Relaxed structures: P-6m2 InSe(0001) on P-3m1 HfS2(0001)

3 cells of InSe(0001) on 4 of HfS2(0001), with [1-100] along [11-20]; the film is strained by +4.1% and +4.1% in the plane and −2.9% along its normal. The learned potential PET-MAD placed the film on the substrate, for up to three pairs of terminations. DFT then relaxed up to 6 Å on each side of the interface, with the rest of the substrate held and the rest of the film rigid, and the same atoms of each slab alone.

The strained slab of P-6m2 InSe(0001) alone (24 In and 24 Se atoms), relaxed in r2SCAN+rVV10:
48
Lattice="7.2596 0 0 -3.6298 6.287 0 0 0 43.2" pbc="T T F"
Se 5.014 0.154 6.725
Se 1.385 2.249 6.724
Se -2.244 4.344 6.724
In 0.174 0.153 7.901
In 3.804 2.25 7.903
In 0.174 4.345 7.902
In 0.172 0.157 10.704
In 3.802 2.252 10.705
In 0.173 4.348 10.705
Se 5.012 0.157 11.875
Se 1.382 2.252 11.875
Se -2.248 4.348 11.875
Se 0.177 0.16 14.929
Se 3.807 2.256 14.929
Se 0.177 4.351 14.929
In 2.597 0.16 16.104
In -1.033 2.256 16.104
In 2.597 4.352 16.104
In 2.595 0.155 18.898
In -1.035 2.25 18.898
In 2.595 4.346 18.898
Se 0.174 0.155 20.073
Se 3.804 2.25 20.073
Se 0.174 4.346 20.073
Se 5.016 0.161 23.125
Se 1.386 2.256 23.125
Se -2.244 4.352 23.125
In 0.176 0.161 24.299
In 3.806 2.257 24.299
In 0.176 4.352 24.299
In 0.173 0.156 27.093
In 3.803 2.252 27.093
In 0.173 4.348 27.093
Se 5.012 0.157 28.269
Se 1.382 2.252 28.269
Se -2.248 4.348 28.269
Se 0.177 0.16 31.323
Se 3.807 2.256 31.323
Se 0.177 4.351 31.323
In 2.597 0.16 32.498
In -1.033 2.256 32.498
In 2.597 4.352 32.498
In 2.602 0.154 35.298
In -1.027 2.25 35.298
In 2.602 4.345 35.298
Se 0.183 0.154 36.476
Se 3.813 2.249 36.476
Se 0.183 4.345 36.476
